Relaxed surfaces of Ag2CrS2F (P-3m1)

Miller indices refer to the conventional cell with roughly a = 3.6 Å, c = 9.2 Å. A slab's termination, or an adsorbate's site, needn't be the most stable one. Unless it was free, the lattice is the bulk crystal's, which may come from another functional.

A (10-12) slab (12 Ag, 6 Cr, 6 F and 12 S atoms), relaxed in RPBE with the first 12 atoms held:
36
Lattice="3.5853 0 0 0 22.7777 0 0 0 19.9062" pbc="T T F"
S 1.793 1.667 9.803
S 1.793 13.056 9.803
Ag 0 7.583 9.947
Ag 0 18.971 9.947
Cr 0 0 9.953
Ag 0 3.806 9.96
F 1.793 5.694 9.953
Cr 0 11.389 9.953
Ag 0 15.195 9.96
F 1.793 17.083 9.953
S 1.793 9.722 10.103
S 1.793 21.111 10.103
F 2.948 18.823 5.725
F 2.688 7.421 5.926
Ag 3.354 16.85 6.429
Ag 3.267 5.46 6.549
Ag 3.36 20.742 6.519
Ag 3.271 9.349 6.594
S 3.584 3.203 7.096
S 3.583 14.634 7.151
S 0 0.089 7.501
Cr 1.804 1.721 7.477
S 3.583 11.502 7.49
Cr 1.802 13.13 7.478
Cr 1.791 9.776 12.427
S 0.017 11.412 12.395
Cr 1.782 21.098 12.426
S 3.561 22.73 12.407
Ag 2.936 17.372 12.639
Ag 0.657 13.727 12.735
Ag 3.07 6.046 12.884
S 3.578 8.339 12.933
F 2.294 15.308 12.942
S 3.546 19.642 12.907
Ag 3.106 2.205 12.955
F 2.188 4.106 13.266

A (10-12) slab (12 Ag, 6 Cr, 6 F and 12 S atoms), relaxed in RPBE with the first 22 atoms held:
36
Lattice="3.5853 0 0 0 22.7777 0 0 0 19.9062" pbc="T T F"
F 2.948 18.823 4.475
F 2.688 7.421 4.676
Ag 3.354 16.85 5.179
Ag 3.267 5.46 5.299
Ag 3.271 9.349 5.344
Ag 3.36 20.742 5.269
S 3.584 3.203 5.846
S 3.583 14.634 5.901
Cr 1.804 1.721 6.227
S 3.583 11.502 6.24
Cr 1.802 13.13 6.228
S 0 0.089 6.251
S 1.793 1.667 8.553
S 1.793 13.056 8.553
Cr 0 0 8.703
Ag 0 3.806 8.71
F 1.793 5.694 8.703
Ag 0 7.583 8.697
Cr 0 11.389 8.703
Ag 0 15.195 8.71
F 1.793 17.083 8.703
Ag 0 18.971 8.697
S 1.795 9.72 8.721
S 1.78 21.09 8.741
Cr 1.802 9.634 11.057
S 0.025 11.261 11.136
Cr 1.762 20.983 11.077
S 3.546 22.618 11.135
S 0.008 8.142 11.434
Ag 2.902 17.221 11.361
Ag 0.562 13.61 11.467
S 3.527 19.506 11.513
F 2.229 15.177 11.732
Ag 3.275 2.002 12.023
Ag 3.314 5.891 12.029
F 2.769 3.938 12.713

A (10-12) slab with H added as an adsorbate (24 Ag, 12 Cr, 12 F, 1 H and 24 S atoms, net moment 0.9 μB), relaxed in RPBE with the first 44 atoms held:
73
Lattice="7.1706 0 0 0 22.7777 0 0 0 19.9062" pbc="T T F"
F 2.948 18.823 4.475
F 6.534 18.823 4.475
F 2.688 7.421 4.676
F 6.274 7.421 4.676
Ag 3.354 16.85 5.179
Ag 6.939 16.85 5.179
Ag 3.267 5.46 5.299
Ag 6.852 5.46 5.299
Ag 3.271 9.349 5.344
Ag 6.856 9.349 5.344
Ag 3.36 20.742 5.269
Ag 6.945 20.742 5.269
S 3.584 3.203 5.846
S 7.169 3.203 5.846
S 3.583 14.634 5.901
S 7.168 14.634 5.901
Cr 1.804 1.721 6.227
Cr 5.389 1.721 6.227
S 3.583 11.502 6.24
S 7.168 11.502 6.24
Cr 1.802 13.13 6.228
Cr 5.387 13.13 6.228
S 0 0.089 6.251
S 3.586 0.089 6.251
S 1.793 1.667 8.553
S 5.378 1.667 8.553
S 1.793 13.056 8.553
S 5.378 13.056 8.553
Cr 0 0 8.703
Cr 3.585 0 8.703
Ag 0 3.806 8.71
Ag 3.585 3.806 8.71
F 1.793 5.694 8.703
F 5.378 5.694 8.703
Ag 0 7.583 8.697
Ag 3.585 7.583 8.697
Cr 0 11.389 8.703
Cr 3.585 11.389 8.703
Ag 0 15.195 8.71
Ag 3.585 15.195 8.71
F 1.793 17.083 8.703
F 5.378 17.083 8.703
Ag 0 18.971 8.697
Ag 3.585 18.971 8.697
S 1.795 9.725 8.734
S 5.384 9.729 8.739
S 1.767 21.037 8.827
S 5.374 21.024 8.83
Cr 1.806 9.68 11.072
Cr 5.398 9.688 11.077
S 0.042 11.329 11.143
S 3.609 11.303 11.143
S 3.543 22.767 11.141
Cr 1.806 21.141 11.246
S 7.135 22.731 11.163
Ag 6.213 17.338 11.256
Cr 5.295 21.145 11.269
S 3.602 8.186 11.43
Ag 0.64 13.715 11.369
Ag 4.039 13.676 11.416
S 0.012 8.198 11.46
Ag 2.994 17.469 11.51
F 5.782 15.202 11.582
F 2.28 15.396 11.622
S 7.079 19.534 11.81
S 3.523 19.734 11.991
Ag 3.241 2.119 12.098
Ag 6.877 2.107 12.06
Ag 3.326 5.969 12.14
Ag 6.893 5.963 12.094
F 6.356 4.02 12.801
F 2.777 4.034 12.872
H 7.088 19.486 13.166

A (10-12) slab with H added as an adsorbate (24 Ag, 12 Cr, 12 F, 1 H and 24 S atoms, net moment 0.9 μB), relaxed in RPBE with the first 44 atoms held:
73
Lattice="7.1706 0 0 0 22.7777 0 0 0 19.9062" pbc="T T F"
F 2.948 18.823 4.475
F 6.534 18.823 4.475
F 2.688 7.421 4.676
F 6.274 7.421 4.676
Ag 3.354 16.85 5.179
Ag 6.939 16.85 5.179
Ag 3.267 5.46 5.299
Ag 6.852 5.46 5.299
Ag 3.271 9.349 5.344
Ag 6.856 9.349 5.344
Ag 3.36 20.742 5.269
Ag 6.945 20.742 5.269
S 3.584 3.203 5.846
S 7.169 3.203 5.846
S 3.583 14.634 5.901
S 7.168 14.634 5.901
Cr 1.804 1.721 6.227
Cr 5.389 1.721 6.227
S 3.583 11.502 6.24
S 7.168 11.502 6.24
Cr 1.802 13.13 6.228
Cr 5.387 13.13 6.228
S 0 0.089 6.251
S 3.586 0.089 6.251
S 1.793 1.667 8.553
S 5.378 1.667 8.553
S 1.793 13.056 8.553
S 5.378 13.056 8.553
Cr 0 0 8.703
Cr 3.585 0 8.703
Ag 0 3.806 8.71
Ag 3.585 3.806 8.71
F 1.793 5.694 8.703
F 5.378 5.694 8.703
Ag 0 7.583 8.697
Ag 3.585 7.583 8.697
Cr 0 11.389 8.703
Cr 3.585 11.389 8.703
Ag 0 15.195 8.71
Ag 3.585 15.195 8.71
F 1.793 17.083 8.703
F 5.378 17.083 8.703
Ag 0 18.971 8.697
Ag 3.585 18.971 8.697
S 1.796 9.718 8.72
S 5.381 9.719 8.72
S 1.779 21.119 8.744
S 5.363 21.077 8.705
Cr 5.371 20.949 11.042
Cr 1.803 9.622 11.056
Cr 5.388 9.626 11.056
S 0.028 11.253 11.136
S 3.611 11.254 11.136
S 3.597 22.59 11.111
S 7.119 22.589 11.101
Cr 1.795 20.963 11.26
S 0.007 8.133 11.437
S 3.598 8.135 11.438
Ag 2.907 17.216 11.428
Ag 6.511 17.202 11.447
Ag 0.583 13.595 11.479
Ag 4.167 13.594 11.488
S 3.551 19.494 11.518
S 7.115 19.49 11.516
F 2.244 15.168 11.754
F 5.832 15.16 11.778
Ag 6.781 1.947 12.038
Ag 3.416 1.966 12.047
Ag 3.374 5.873 12.024
Ag 6.891 5.875 12.015
F 2.869 3.911 12.698
F 6.368 3.92 12.703
H 1.725 21.52 12.774

A (10-12) slab with H added as an adsorbate (24 Ag, 12 Cr, 12 F, 1 H and 24 S atoms, net moment 0.4 μB), relaxed in RPBE with the first 44 atoms held:
73
Lattice="7.1706 0 0 0 22.7777 0 0 0 19.9062" pbc="T T F"
F 2.948 18.823 4.475
F 6.534 18.823 4.475
F 2.688 7.421 4.676
F 6.274 7.421 4.676
Ag 3.354 16.85 5.179
Ag 6.939 16.85 5.179
Ag 3.267 5.46 5.299
Ag 6.852 5.46 5.299
Ag 3.271 9.349 5.344
Ag 6.856 9.349 5.344
Ag 3.36 20.742 5.269
Ag 6.945 20.742 5.269
S 3.584 3.203 5.846
S 7.169 3.203 5.846
S 3.583 14.634 5.901
S 7.168 14.634 5.901
Cr 1.804 1.721 6.227
Cr 5.389 1.721 6.227
S 3.583 11.502 6.24
S 7.168 11.502 6.24
Cr 1.802 13.13 6.228
Cr 5.387 13.13 6.228
S 0 0.089 6.251
S 3.586 0.089 6.251
S 1.793 1.667 8.553
S 5.378 1.667 8.553
S 1.793 13.056 8.553
S 5.378 13.056 8.553
Cr 0 0 8.703
Cr 3.585 0 8.703
Ag 0 3.806 8.71
Ag 3.585 3.806 8.71
F 1.793 5.694 8.703
F 5.378 5.694 8.703
Ag 0 7.583 8.697
Ag 3.585 7.583 8.697
Cr 0 11.389 8.703
Cr 3.585 11.389 8.703
Ag 0 15.195 8.71
Ag 3.585 15.195 8.71
F 1.793 17.083 8.703
F 5.378 17.083 8.703
Ag 0 18.971 8.697
Ag 3.585 18.971 8.697
S 1.815 9.708 8.706
S 5.406 9.71 8.704
S 1.748 21.073 8.749
S 5.349 21.079 8.759
H 0.151 3.968 10.54
Cr 1.876 9.557 11.036
Cr 5.461 9.567 11.034
S 0.111 11.22 11.138
S 3.689 11.221 11.137
Cr 1.695 21.091 11.069
Cr 5.281 21.116 11.077
S 7.078 22.745 11.142
S 3.454 22.752 11.134
Ag 0.348 5.644 11.182
Ag 2.925 17.313 11.349
Ag 6.492 17.334 11.346
S 3.703 8.062 11.422
Ag 0.709 13.585 11.414
Ag 4.297 13.587 11.409
Ag 6.911 2.455 11.495
S 0.106 8.084 11.474
F 2.382 15.198 11.592
F 5.968 15.207 11.562
S 3.46 19.625 11.558
S 7.033 19.641 11.594
Ag 4.037 5.7 11.836
Ag 3.001 2.262 11.854
F 4.979 3.668 12.149
F 2.111 4.234 12.314

A (10-12) slab with H added as an adsorbate (24 Ag, 12 Cr, 12 F, 1 H and 24 S atoms, net moment 1 μB), relaxed in RPBE with the first 44 atoms held:
73
Lattice="7.1706 0 0 0 22.7777 0 0 0 19.9062" pbc="T T F"
F 2.948 18.823 4.475
F 6.534 18.823 4.475
F 2.688 7.421 4.676
F 6.274 7.421 4.676
Ag 3.354 16.85 5.179
Ag 6.939 16.85 5.179
Ag 3.267 5.46 5.299
Ag 6.852 5.46 5.299
Ag 3.271 9.349 5.344
Ag 6.856 9.349 5.344
Ag 3.36 20.742 5.269
Ag 6.945 20.742 5.269
S 3.584 3.203 5.846
S 7.169 3.203 5.846
S 3.583 14.634 5.901
S 7.168 14.634 5.901
Cr 1.804 1.721 6.227
Cr 5.389 1.721 6.227
S 3.583 11.502 6.24
S 7.168 11.502 6.24
Cr 1.802 13.13 6.228
Cr 5.387 13.13 6.228
S 0 0.089 6.251
S 3.586 0.089 6.251
S 1.793 1.667 8.553
S 5.378 1.667 8.553
S 1.793 13.056 8.553
S 5.378 13.056 8.553
Cr 0 0 8.703
Cr 3.585 0 8.703
Ag 0 3.806 8.71
Ag 3.585 3.806 8.71
F 1.793 5.694 8.703
F 5.378 5.694 8.703
Ag 0 7.583 8.697
Ag 3.585 7.583 8.697
Cr 0 11.389 8.703
Cr 3.585 11.389 8.703
Ag 0 15.195 8.71
Ag 3.585 15.195 8.71
F 1.793 17.083 8.703
F 5.378 17.083 8.703
Ag 0 18.971 8.697
Ag 3.585 18.971 8.697
S 1.795 9.714 8.712
S 5.381 9.715 8.712
S 1.771 21.089 8.711
S 5.369 21.087 8.708
H 0.031 1.159 9.74
Cr 1.797 9.582 11.048
Cr 5.385 9.585 11.048
Cr 1.746 20.906 11.046
Cr 5.325 20.898 11.043
S 0.029 11.21 11.135
S 3.612 11.211 11.134
S 3.539 22.547 11.131
S 7.112 22.485 11.224
S 0.012 8.077 11.415
S 3.601 8.086 11.415
Ag 2.909 17.129 11.369
Ag 6.52 17.113 11.361
Ag 0.643 13.523 11.516
Ag 4.221 13.526 11.516
S 3.513 19.422 11.459
S 7.101 19.409 11.453
F 2.276 15.09 11.8
F 5.865 15.083 11.797
Ag 3.596 1.908 12.108
Ag 0.022 5.835 12.128
Ag 3.641 5.848 12.111
Ag 7.114 1.85 12.246
F 0.042 3.849 12.928
F 3.654 3.865 12.896

A (10-12) slab (24 Ag, 12 Cr, 12 F and 24 S atoms), relaxed in RPBE with the first 44 atoms held:
72
Lattice="7.1706 0 0 0 22.7777 0 0 0 19.9062" pbc="T T F"
F 2.948 18.823 4.475
F 6.534 18.823 4.475
F 2.688 7.421 4.676
F 6.274 7.421 4.676
Ag 3.354 16.85 5.179
Ag 6.939 16.85 5.179
Ag 3.267 5.46 5.299
Ag 6.852 5.46 5.299
Ag 3.271 9.349 5.344
Ag 6.856 9.349 5.344
Ag 3.36 20.742 5.269
Ag 6.945 20.742 5.269
S 3.584 3.203 5.846
S 7.169 3.203 5.846
S 3.583 14.634 5.901
S 7.168 14.634 5.901
Cr 1.804 1.721 6.227
Cr 5.389 1.721 6.227
S 3.583 11.502 6.24
S 7.168 11.502 6.24
Cr 1.802 13.13 6.228
Cr 5.387 13.13 6.228
S 0 0.089 6.251
S 3.586 0.089 6.251
S 1.793 1.667 8.553
S 5.378 1.667 8.553
S 1.793 13.056 8.553
S 5.378 13.056 8.553
Cr 0 0 8.703
Cr 3.585 0 8.703
Ag 0 3.806 8.71
Ag 3.585 3.806 8.71
F 1.793 5.694 8.703
F 5.378 5.694 8.703
Ag 0 7.583 8.697
Ag 3.585 7.583 8.697
Cr 0 11.389 8.703
Cr 3.585 11.389 8.703
Ag 0 15.195 8.71
Ag 3.585 15.195 8.71
F 1.793 17.083 8.703
F 5.378 17.083 8.703
Ag 0 18.971 8.697
Ag 3.585 18.971 8.697
S 1.796 9.72 8.713
S 5.382 9.72 8.714
S 1.78 21.089 8.743
S 5.364 21.09 8.743
Cr 1.803 9.636 11.049
Cr 5.387 9.635 11.05
S 0.027 11.264 11.138
S 3.614 11.265 11.138
Cr 1.763 20.993 11.078
Cr 5.351 20.984 11.077
S 3.553 22.624 11.135
S 7.13 22.625 11.134
S 0.01 8.145 11.431
S 3.594 8.14 11.425
Ag 2.918 17.228 11.35
Ag 6.516 17.223 11.363
Ag 0.631 13.602 11.452
Ag 4.219 13.602 11.457
S 3.527 19.516 11.52
S 7.119 19.514 11.522
F 2.277 15.171 11.705
F 5.863 15.171 11.711
Ag 3.298 2.002 12.043
Ag 6.883 2.004 12.041
Ag 3.341 5.896 12.059
Ag 6.924 5.899 12.054
F 2.839 3.94 12.764
F 6.419 3.942 12.755
